Relaxed structures from a DFT study of interstitial B at the perfect screw dislocation in Si (Fd-3m)

They can include metastable forms and reference structures, such as a clean host or a free molecule. Learned potentials proposed many of the starting structures, and made any amorphous part.

The defect in the dipole's cell (BSi576, charge +1), relaxed in r2SCAN:
577
Lattice="20.3435 -18.8596 1.9249 19.8426 18.8596 -1.9245 0 0 15.3992" pbc="T T T"
Si 28.891 9.803 -0.959
Si 13.276 8.979 -0.711
Si 26.66 9.049 -0.745
Si 13.273 6.619 -0.635
Si 15.499 9.774 -0.562
Si 24.412 13.008 -0.583
Si 17.762 5.876 -0.467
Si 24.447 5.906 -0.537
Si 19.981 6.679 -0.454
Si 19.973 9.039 -0.502
Si 22.195 9.841 -0.542
Si 15.499 12.134 -0.535
Si 22.189 12.202 -0.493
Si 17.718 12.934 -0.457
Si 17.789 3.519 -0.32
Si 17.7 15.292 -0.326
Si 19.91 16.105 -0.303
Si 19.839 18.459 -0.06
Si 13.567 -0.453 0.047
Si 15.732 0.361 -0.028
Si 39.039 0.384 -0.012
Si 26.676 -0.386 0.065
Si 5.594 0.442 0.077
Si 24.649 -3.506 0.396
Si 13.5 -2.814 0.362
Si 5.484 2.787 0.357
Si 34.527 3.474 0.391
Si 32.309 2.669 0.529
Si 11.315 -3.706 0.644
Si 26.871 -2.706 0.554
Si 28.732 0.565 0.565
Si 7.715 3.512 0.608
Si 11.305 -6.027 0.719
Si 7.707 5.887 0.703
Si 29.148 -6.667 0.841
Si 30.013 6.659 0.845
Si 30.02 9.02 0.92
Si 9.053 -6.695 1.041
Si 9.922 6.654 1.049
Si 9.924 9.017 0.967
Si 31.367 -5.898 1.166
Si 31.369 -3.526 1.248
Si 27.758 6.004 1.175
Si 12.16 9.761 1.181
Si 25.548 9.842 1.225
Si 12.201 2.679 1.348
Si 27.746 3.687 1.259
Si 14.406 5.846 1.334
Si 25.544 12.209 1.29
Si 6.763 -2.665 1.374
Si 16.629 6.643 1.434
Si 23.328 6.697 1.397
Si 16.624 9.001 1.378
Si 23.32 9.058 1.364
Si 18.845 9.803 1.423
Si 14.382 12.911 1.383
Si 4.544 -3.487 1.493
Si 33.596 -2.796 1.521
Si 25.566 2.783 1.543
Si 14.422 3.486 1.49
Si 21.106 5.9 1.476
Si 18.837 12.162 1.462
Si 21.055 12.967 1.454
Si 10.284 -0.551 1.605
Si 18.916 2.735 1.637
Si 21.128 3.542 1.615
Si 21.03 15.323 1.595
Si 33.536 -0.45 1.839
Si 23.33 -0.383 1.938
Si 2.188 0.417 1.896
Si 12.404 0.354 1.884
Si 18.981 0.382 1.909
Si 25.494 0.424 1.887
Si 35.74 0.359 1.914
Si 16.776 -0.431 1.956
Si 6.675 -0.339 2.024
Si 19.152 -16.123 2.175
Si 21.363 -15.307 2.197
Si 21.281 -3.539 2.212
Si 16.829 -2.787 2.189
Si 21.345 -12.95 2.333
Si 19.089 -6.699 2.342
Si 14.617 -3.591 2.292
Si 23.491 -2.726 2.261
Si 35.664 2.704 2.265
Si 4.358 3.576 2.282
Si 16.881 -12.221 2.375
Si 23.563 -12.146 2.408
Si 16.876 -9.861 2.427
Si 23.565 -9.787 2.442
Si 19.096 -9.057 2.385
Si 14.629 -5.949 2.423
Si 21.307 -5.894 2.354
Si 14.661 -13.024 2.468
Si 25.792 -6.624 2.515
Si 10.152 -2.776 2.511
Si 12.413 -9.099 2.623
Si 25.785 -8.979 2.579
Si 12.415 -6.748 2.63
Si 28.041 -3.487 2.588
Si 31.152 3.494 2.57
Si 28.028 -5.856 2.706
Si 8.81 2.868 2.655
Si 31.151 5.855 2.703
Si 8.708 0.562 2.93
Si 28.893 9.826 2.899
Si 7.934 -5.871 3.031
Si 28.743 0.615 2.98
Si 11.056 5.849 3.04
Si 32.511 -6.747 3.09
Si 28.898 2.923 3.128
Si 26.657 9.084 3.138
Si 7.944 -3.501 3.151
Si 30.258 -2.765 3.183
Si 11.058 3.483 3.184
Si 13.281 6.63 3.223
Si 26.653 6.733 3.152
Si 13.278 8.99 3.151
Si 24.437 5.932 3.327
Si 19.97 9.032 3.346
Si 15.503 9.776 3.289
Si 22.193 9.834 3.303
Si 15.501 12.134 3.318
Si 24.409 12.994 3.256
Si 34.717 -3.591 3.439
Si 17.757 5.869 3.382
Si 19.978 6.672 3.393
Si 22.186 12.194 3.353
Si 17.719 12.936 3.396
Si 36.93 -2.787 3.542
Si 3.395 -2.718 3.474
Si 15.564 2.701 3.473
Si 17.782 3.51 3.528
Si 24.451 3.575 3.46
Si 17.7 15.294 3.53
Si 22.241 2.768 3.566
Si 19.909 16.106 3.554
Si 3.237 -0.377 3.813
Si 36.9 -0.433 3.788
Si 26.723 -0.328 3.799
Si 15.608 0.356 3.837
Si 22.275 0.418 3.845
Si 32.515 0.364 3.849
Si 39.096 0.384 3.834
Si 19.843 18.457 3.829
Si 13.381 -0.458 3.933
Si 20.092 -0.401 3.864
Si 5.403 0.437 3.893
Si 22.491 -16.092 4.098
Si 18.034 -15.344 4.136
Si 17.951 -3.568 4.129
Si 20.161 -2.754 4.109
Si 30.403 -0.555 4.119
Si 24.64 -3.483 4.246
Si 13.489 -2.804 4.211
Si 5.469 2.796 4.208
Si 34.528 3.487 4.248
Si 18.01 -12.986 4.279
Si 24.685 -12.929 4.335
Si 20.228 -12.179 4.269
Si 20.222 -9.819 4.311
Si 15.756 -6.726 4.336
Si 22.44 -6.654 4.302
Si 17.973 -5.925 4.262
Si 13.54 -12.242 4.438
Si 15.758 -9.085 4.369
Si 22.444 -9.014 4.354
Si 24.661 -5.846 4.399
Si 26.858 -2.663 4.377
Si 32.309 2.684 4.392
Si 26.907 -12.146 4.507
Si 13.54 -9.888 4.505
Si 26.909 -9.791 4.519
Si 11.257 -3.528 4.458
Si 7.654 3.686 4.494
Si 11.266 -5.904 4.555
Si 7.666 6.005 4.568
Si 29.146 -6.681 4.69
Si 30.019 6.66 4.694
Si 29.138 -9.039 4.765
Si 9.927 9.028 4.818
Si 30.02 9.021 4.768
Si 9.05 -6.67 4.9
Si 9.918 6.669 4.894
Si 31.4 -6.02 4.998
Si 27.788 5.934 5.039
Si 31.413 -3.7 5.052
Si 27.788 3.581 5.13
Si 12.16 9.769 5.052
Si 25.531 9.873 5.089
Si 6.772 -2.697 5.195
Si 12.212 2.649 5.227
Si 14.406 5.834 5.189
Si 16.625 8.999 5.229
Si 23.311 9.069 5.218
Si 25.53 12.226 5.151
Si 14.383 12.909 5.237
Si 4.551 -3.506 5.331
Si 14.431 3.469 5.348
Si 21.098 5.906 5.331
Si 16.63 6.638 5.286
Si 23.315 6.712 5.256
Si 18.848 9.802 5.273
Si 18.843 12.162 5.313
Si 21.063 12.968 5.303
Si 33.598 -2.812 5.364
Si 25.573 2.799 5.391
Si 21.04 15.327 5.444
Si 8.686 0.532 5.452
Si 18.911 2.738 5.488
Si 21.122 3.549 5.473
Si 33.665 -0.452 5.691
Si 6.567 -0.372 5.728
Si 18.98 0.385 5.75
Si 25.635 0.453 5.719
Si 16.787 -0.431 5.767
Si 23.432 -0.366 5.779
Si 2.202 0.415 5.802
Si 35.832 0.357 5.759
Si 12.297 0.323 5.879
Si 19.169 -16.124 6.025
Si 21.378 -15.313 6.046
Si 16.826 -2.784 6.032
Si 14.615 -3.592 6.138
Si 21.29 -3.525 6.066
Si 23.503 -2.711 6.119
Si 35.68 2.698 6.107
Si 4.356 3.576 6.14
Si 21.354 -12.955 6.183
Si 16.886 -12.212 6.228
Si 19.101 -9.049 6.238
Si 19.095 -6.691 6.196
Si 21.314 -5.883 6.207
Si 14.666 -13.015 6.327
Si 23.572 -12.152 6.259
Si 16.88 -9.853 6.28
Si 23.566 -9.794 6.291
Si 14.632 -5.948 6.265
Si 12.409 -9.088 6.448
Si 25.791 -9.01 6.424
Si 12.409 -6.731 6.435
Si 25.787 -6.648 6.359
Si 28.003 -3.496 6.412
Si 8.817 2.756 6.362
Si 31.135 3.483 6.427
Si 28.01 -5.862 6.548
Si 10.163 -2.884 6.504
Si 30.389 -0.599 6.589
Si 31.141 5.85 6.555
Si 28.892 9.817 6.747
Si 10.262 -0.578 6.782
Si 7.918 -5.864 6.892
Si 30.259 -2.898 6.894
Si 11.039 5.847 6.883
Si 32.508 -6.742 6.977
Si 7.914 -3.498 7.031
Si 28.912 2.794 7.023
Si 11.026 3.479 7.005
Si 26.653 6.736 6.977
Si 13.278 8.973 7.003
Si 26.655 9.081 6.974
Si 13.274 6.615 7.072
Si 15.501 9.772 7.14
Si 24.413 13.007 7.123
Si 17.762 5.877 7.236
Si 24.438 5.937 7.172
Si 19.981 6.681 7.25
Si 19.973 9.039 7.201
Si 22.195 9.843 7.161
Si 15.499 12.131 7.169
Si 22.189 12.203 7.21
Si 17.719 12.932 7.245
Si 34.713 -3.596 7.288
Si 3.415 -2.722 7.318
Si 15.58 2.707 7.334
Si 24.458 3.585 7.312
Si 36.921 -2.788 7.396
Si 22.25 2.768 7.414
Si 17.791 3.521 7.384
Si 17.698 15.29 7.378
Si 19.909 16.104 7.4
Si 32.395 0.303 7.566
Si 3.372 -0.377 7.679
Si 20.105 -0.395 7.709
Si 26.65 -0.352 7.736
Si 36.877 -0.437 7.674
Si 15.733 0.364 7.677
Si 22.32 0.415 7.686
Si 39.063 0.384 7.7
Si 19.845 18.457 7.655
Si 13.568 -0.451 7.75
Si 5.595 0.441 7.779
Si 28.779 0.554 7.788
Si 22.489 -16.09 7.962
Si 18.043 -15.341 7.982
Si 17.947 -3.559 7.977
Si 20.159 -2.749 7.959
Si 18.016 -12.985 8.127
Si 20.232 -12.177 8.115
Si 17.969 -5.918 8.112
Si 24.649 -3.491 8.095
Si 13.503 -2.812 8.063
Si 5.484 2.787 8.058
Si 34.52 3.458 8.084
Si 24.688 -12.927 8.196
Si 20.226 -9.82 8.16
Si 15.754 -9.082 8.22
Si 22.446 -9.013 8.202
Si 15.749 -6.722 8.188
Si 22.443 -6.655 8.152
Si 24.663 -5.85 8.246
Si 32.304 2.632 8.209
Si 13.529 -12.231 8.288
Si 11.317 -3.702 8.345
Si 26.863 -2.678 8.251
Si 7.715 3.513 8.308
Si 26.902 -12.126 8.405
Si 13.527 -9.866 8.352
Si 26.907 -9.776 8.395
Si 11.307 -6.021 8.421
Si 7.707 5.888 8.403
Si 29.143 -6.666 8.536
Si 30.023 6.666 8.547
Si 29.14 -9.029 8.616
Si 30.023 9.025 8.621
Si 9.054 -6.684 8.744
Si 9.922 6.658 8.748
Si 9.922 9.022 8.666
Si 31.368 -5.924 8.852
Si 31.356 -3.569 8.913
Si 27.782 3.658 8.946
Si 27.778 5.982 8.873
Si 12.154 9.775 8.887
Si 25.547 9.847 8.946
Si 12.2 2.679 9.049
Si 14.406 5.847 9.04
Si 25.544 12.213 9.002
Si 6.763 -2.665 9.076
Si 16.628 6.645 9.136
Si 23.325 6.707 9.11
Si 16.623 9.004 9.081
Si 23.318 9.065 9.071
Si 18.844 9.805 9.125
Si 14.375 12.916 9.081
Si 4.545 -3.488 9.197
Si 33.577 -2.809 9.201
Si 25.589 2.803 9.232
Si 14.421 3.487 9.193
Si 21.105 5.904 9.182
Si 18.836 12.163 9.165
Si 21.055 12.966 9.156
Si 10.283 -0.55 9.304
Si 18.92 2.737 9.342
Si 21.133 3.545 9.324
Si 21.028 15.323 9.297
Si 33.478 -0.466 9.519
Si 35.697 0.343 9.596
Si 2.192 0.416 9.603
Si 12.401 0.354 9.585
Si 18.989 0.385 9.618
Si 16.783 -0.429 9.66
Si 23.435 -0.358 9.66
Si 6.676 -0.339 9.725
Si 25.631 0.471 9.659
Si 19.156 -16.123 9.882
Si 21.366 -15.305 9.901
Si 21.293 -3.525 9.911
Si 16.832 -2.785 9.891
Si 21.349 -12.947 10.035
Si 19.096 -6.694 10.042
Si 14.62 -3.589 9.993
Si 23.504 -2.708 9.963
Si 35.645 2.685 9.964
Si 4.359 3.579 9.983
Si 16.88 -12.225 10.074
Si 23.567 -12.14 10.11
Si 16.877 -9.863 10.128
Si 23.572 -9.779 10.142
Si 19.098 -9.055 10.085
Si 14.632 -5.946 10.125
Si 21.315 -5.884 10.054
Si 14.658 -13.035 10.165
Si 25.807 -6.605 10.211
Si 10.153 -2.774 10.213
Si 29.106 0.464 10.183
Si 31.164 3.476 10.246
Si 12.416 -9.095 10.325
Si 25.791 -8.965 10.277
Si 12.417 -6.745 10.332
Si 28.072 -3.433 10.27
Si 28.04 -5.812 10.396
Si 8.81 2.87 10.354
Si 31.158 5.837 10.395
Si 8.708 0.564 10.631
Si 28.895 9.819 10.602
Si 7.934 -5.869 10.736
Si 28.956 2.747 10.735
Si 11.055 5.853 10.739
Si 32.498 -6.73 10.799
Si 30.289 -2.615 10.781
Si 26.668 9.053 10.845
Si 7.944 -3.499 10.854
Si 11.057 3.486 10.883
Si 13.278 6.638 10.925
Si 26.675 6.688 10.86
Si 13.273 9.001 10.854
Si 24.445 5.923 11.029
Si 19.969 9.034 11.048
Si 15.499 9.783 10.99
Si 22.191 9.836 11.01
Si 15.493 12.142 11.018
Si 24.408 12.999 10.961
Si 34.7 -3.587 11.131
B 30.476 -0.617 11.131
Si 17.755 5.87 11.083
Si 19.975 6.674 11.096
Si 22.186 12.195 11.057
Si 17.713 12.94 11.096
Si 36.914 -2.787 11.239
Si 3.394 -2.718 11.176
Si 15.563 2.699 11.173
Si 17.779 3.511 11.228
Si 24.472 3.567 11.16
Si 17.69 15.298 11.227
Si 22.258 2.764 11.267
Si 19.902 16.107 11.253
Si 3.241 -0.376 11.517
Si 36.859 -0.432 11.483
Si 32.264 0.229 11.476
Si 15.603 0.355 11.535
Si 22.314 0.412 11.544
Si 39.068 0.38 11.534
Si 19.831 18.459 11.523
Si 13.378 -0.459 11.632
Si 20.119 -0.401 11.562
Si 27.05 -0.334 11.576
Si 5.405 0.439 11.595
Si 22.493 -16.092 11.801
Si 18.017 -15.354 11.837
Si 17.957 -3.567 11.829
Si 20.168 -2.755 11.81
Si 24.66 -3.483 11.93
Si 13.488 -2.805 11.912
Si 5.471 2.799 11.909
Si 34.468 3.43 11.945
Si 18.002 -12.995 11.98
Si 24.688 -12.925 12.035
Si 20.222 -12.183 11.969
Si 20.221 -9.823 12.011
Si 15.757 -6.728 12.036
Si 22.446 -6.654 12.001
Si 17.975 -5.925 11.962
Si 13.54 -12.251 12.134
Si 15.757 -9.088 12.068
Si 22.443 -9.014 12.053
Si 24.667 -5.844 12.097
Si 26.89 -2.674 12.099
Si 32.242 2.583 12.077
Si 26.91 -12.139 12.206
Si 13.541 -9.896 12.204
Si 26.913 -9.781 12.216
Si 11.256 -3.53 12.159
Si 7.655 3.69 12.194
Si 11.265 -5.907 12.256
Si 7.668 6.01 12.267
Si 29.146 -6.659 12.381
Si 30.02 6.625 12.387
Si 29.14 -9.021 12.459
Si 9.925 9.039 12.513
Si 30.017 8.994 12.465
Si 9.05 -6.675 12.602
Si 9.919 6.678 12.591
Si 31.378 -5.932 12.686
Si 31.381 -3.586 12.702
Si 29.269 -0.58 12.689
Si 27.818 5.81 12.722
Si 12.15 9.803 12.745
Si 27.846 3.405 12.811
Si 25.535 9.862 12.782
Si 25.531 12.219 12.848
Si 6.771 -2.696 12.896
Si 12.21 2.649 12.925
Si 14.405 5.834 12.886
Si 16.623 9.002 12.927
Si 23.315 9.061 12.919
Si 14.375 12.921 12.938
Si 4.55 -3.503 13.033
Si 14.428 3.469 13.045
Si 21.1 5.904 13.028
Si 16.627 6.64 12.985
Si 23.32 6.701 12.956
Si 18.845 9.804 12.972
Si 18.841 12.164 13.01
Si 21.061 12.971 13.003
Si 33.584 -2.806 13.064
Si 25.596 2.735 13.075
Si 21.038 15.33 13.141
Si 8.688 0.534 13.152
Si 18.911 2.735 13.184
Si 21.123 3.546 13.165
Si 33.546 -0.45 13.333
Si 6.569 -0.371 13.429
Si 35.741 0.35 13.437
Si 18.975 0.381 13.434
Si 25.707 0.386 13.394
Si 16.783 -0.435 13.458
Si 23.471 -0.384 13.476
Si 2.194 0.416 13.5
Si 12.296 0.323 13.578
Si 19.158 -16.127 13.724
Si 21.37 -15.316 13.745
Si 16.824 -2.788 13.73
Si 14.613 -3.597 13.837
Si 21.296 -3.534 13.765
Si 23.513 -2.729 13.81
Si 35.656 2.691 13.802
Si 4.355 3.577 13.838
Si 21.351 -12.958 13.882
Si 16.863 -12.237 13.927
Si 19.092 -9.061 13.937
Si 19.092 -6.7 13.895
Si 21.312 -5.891 13.905
Si 14.639 -13.058 14.023
Si 23.57 -12.153 13.958
Si 16.87 -9.872 13.979
Si 23.566 -9.795 13.99
Si 14.628 -5.955 13.964
Si 12.405 -9.103 14.146
Si 25.792 -9.008 14.122
Si 12.405 -6.742 14.134
Si 25.79 -6.647 14.058
Si 28.015 -3.501 14.113
Si 8.818 2.758 14.061
Si 31.11 3.439 14.13
Si 10.162 -2.885 14.204
Si 28.016 -5.866 14.254
Si 31.128 5.816 14.258
Si 10.262 -0.578 14.481
Si 7.918 -5.867 14.591
Si 30.254 -2.846 14.61
Si 11.038 5.85 14.579
Si 26.665 6.692 14.641
Si 32.49 -6.693 14.663
Si 7.914 -3.5 14.73
Si 11.026 3.481 14.703
Si 30.353 -0.496 14.773
Si 28.914 2.708 14.824
Si 34.706 -3.584 14.986
Si 3.412 -2.718 15.017
Si 15.579 2.705 15.029
Si 24.466 3.545 14.993
Si 36.915 -2.783 15.096
Si 22.247 2.758 15.103
Si 36.842 -0.431 15.347
Si 22.29 0.403 15.348
Si 32.462 0.35 15.324
Si 3.37 -0.374 15.374
Si 20.082 -0.405 15.392
Si 22.487 -16.089 15.659
Si 18.025 -15.349 15.678
Si 17.944 -3.566 15.675
Si 20.157 -2.758 15.654
Si 18.006 -12.992 15.825
Si 20.225 -12.184 15.813
Si 17.963 -5.926 15.81
Si 24.688 -12.926 15.895
Si 20.221 -9.826 15.859
Si 15.746 -9.092 15.918
Si 22.442 -9.02 15.9
Si 15.744 -6.731 15.886
Si 22.439 -6.663 15.851
Si 24.66 -5.862 15.945
Si 13.516 -12.254 15.987
Si 26.903 -12.124 16.104
Si 13.52 -9.884 16.05
Si 26.908 -9.773 16.095
Si 29.144 -9.029 16.318
